Relaxed surfaces of Sr3Ga2O6 (P1)

Miller indices refer to the conventional cell with roughly a = 8.1 Å, b = 8.1 Å, c = 8.1 Å, alpha = 90.0°, beta = 90.0°, gamma = 90.0°. A slab's termination, or an adsorbate's site, needn't be the most stable one. Unless it was free, the lattice is the bulk crystal's, which may come from another functional.

A (111) slab (18 Ga, 54 O and 27 Sr atoms), relaxed in r2SCAN+rVV10 with the first 37 atoms held:
99
Lattice="11.3629 0 0 -5.6446 9.9291 0 0 0 29.1477" pbc="T T F"
Ga 8.671 1.394 12.028
Ga 2.52 1.563 12.087
Ga 5.762 6.711 12.097
Sr -0.037 6.484 12.375
O 2.078 5.634 13.253
Sr -2.996 8.445 13.293
O -1.779 5.078 13.374
Sr 2.907 7.988 13.371
O 0.309 8.672 13.386
Sr 5.569 3.21 13.518
O 9.573 1.265 13.626
Sr -0.144 3.135 13.645
O 1.922 0.845 13.67
O 5.847 7.632 13.672
Ga 2.642 5.07 14.869
Ga -0.136 9.519 14.935
Sr 5.646 9.808 14.858
Ga -2.621 4.789 14.952
O 5.496 1.405 15.188
O 7.113 4.016 15.245
O 4.065 4.071 15.425
O -1.869 9.043 15.428
O 1.307 4.044 15.604
Sr 8.185 1.479 15.678
Sr 2.877 1.624 15.775
Sr 5.869 6.334 15.831
O 3.109 6.641 15.795
O -1.601 3.56 15.953
O -2.864 6.227 16.072
O 1.088 9.154 16.256
O 3.848 9.324 16.417
O 0.458 1.593 16.547
O -4.431 8.504 16.574
Ga -2.692 7.955 16.704
Ga 0.044 3.343 16.772
Ga 2.52 8.124 16.762
Sr 5.607 3.116 17.051
O -3.422 9.255 8.612
Sr 3.13 1.639 8.679
Sr 7.906 2.033 8.701
O 4.103 8.214 8.74
O 0.576 2.034 8.753
Sr 5.385 6.049 8.886
Sr -0.184 6.606 8.921
O 3.814 4.259 9.048
O 7.332 4.275 8.998
O 5.698 1.18 9.056
Sr 5.715 9.768 9.584
Ga -0.093 2.962 10.14
Ga 3.102 8.047 10.229
Ga -2.969 8.473 10.156
Sr 5.543 3.234 10.318
O -0.134 4.791 10.328
O 1.374 7.441 10.387
O 9.527 2.396 10.635
O -1.672 7.273 10.62
O 6.804 7.771 10.881
Sr 2.523 4.751 10.992
Sr 8.555 4.864 11.009
Sr 0.213 9.782 11.102
O 3.198 0.026 11.235
O 4.053 6.815 11.315
O 3.012 9.572 11.309
O 1.018 2.527 11.565
O 6.963 1.932 11.894
O 3.793 2.81 11.902
O 6.286 5.013 11.905
O 4.003 1.406 17.932
O 7.769 2.497 17.949
Sr 2.768 5.159 17.947
Sr -2.484 4.755 18.049
O 5.264 5.354 18.097
Sr -0.156 9.47 18.199
Sr 5.574 9.696 18.186
O -1.873 7.797 18.333
O -0.027 4.219 18.403
O 1.949 7.509 18.408
Ga 3.135 1.456 19.533
Ga 8.196 1.765 19.555
O 1.479 0.75 19.736
O 9.662 0.719 19.76
O 3.106 3.273 19.824
Ga 5.261 6.015 19.822
O 5.584 7.806 19.888
O 6.808 0.668 20.077
Sr -0.078 6.297 20.13
Sr -3.409 8.312 20.253
Sr -0.071 2.546 20.351
Sr 3.06 8.456 20.41
O -2.463 6.035 20.502
O 3.439 5.981 20.456
O 8.746 3.208 20.631
O 3.987 0.222 20.758
Ga 2.603 4.502 21.014
Ga 7.834 4.7 20.989
O 6.098 4.927 21.072
Ga 0.021 9.761 21.177
O 0.682 8.165 21.448
O 0.924 4.505 21.497
